Relaxed crystal structures

TaBe2Si2 (I4/mmm), relaxed in r2SCAN:
{"group": "I4/mmm", "cell": {"a": 3.355, "c": 11.315}, "sites": [["Ta", "2a", 0, 0, 0], ["Be", "4d", 0, 0.5, 0.25], ["Si", "4e", 0, 0, 0.3899]]}

Os2Be2Si (I4/mmm), relaxed in r2SCAN:
{"group": "I4/mmm", "cell": {"a": 2.934, "c": 13.259}, "sites": [["Si", "2a", 0, 0, 0], ["Be", "4d", 0, 0.5, 0.25], ["Os", "4e", 0, 0, 0.3926]]}

Ir2Be2Si (I4/mmm), relaxed in r2SCAN:
{"group": "I4/mmm", "cell": {"a": 2.949, "c": 13.023}, "sites": [["Si", "2a", 0, 0, 0], ["Be", "4d", 0, 0.5, 0.25], ["Ir", "4e", 0, 0, 0.3916]]}

Fe2SiB2 (I4/mmm), relaxed in r2SCAN:
{"group": "I4/mmm", "cell": {"a": 2.722, "c": 11.562}, "sites": [["Si", "2a", 0, 0, 0], ["B", "4d", 0, 0.5, 0.25], ["Fe", "4e", 0, 0, 0.3826]]}

Os2SiB2 (I4/mmm), relaxed in r2SCAN:
{"group": "I4/mmm", "cell": {"a": 2.923, "c": 12.375}, "sites": [["Si", "2a", 0, 0, 0], ["B", "4d", 0, 0.5, 0.25], ["Os", "4e", 0, 0, 0.3829]]}

Re2SiC2 (I4/mmm), relaxed in r2SCAN:
{"group": "I4/mmm", "cell": {"a": 2.99, "c": 11.997}, "sites": [["Si", "2a", 0, 0, 0], ["C", "4d", 0, 0.5, 0.25], ["Re", "4e", 0, 0, 0.3766]]}

Os2SiB2 (Cmmm), relaxed in r2SCAN:
{"group": "Cmmm", "cell": {"a": 2.886, "b": 13.039, "c": 2.794}, "sites": [["Si", "2a", 0, 0, 0], ["B", "4i", 0, 0.2121, 0], ["Os", "4j", 0, 0.3673, 0.5]]}

Os2SiB2 (P63/mmc), relaxed in r2SCAN:
{"group": "P6_3/mmc", "cell": {"a": 2.915, "c": 14.74}, "sites": [["Os", "4f", "1/3", "2/3", 0.1221], ["B", "4f", "1/3", "2/3", 0.5258], ["Si", "2d", "1/3", "2/3", 0.75]]}
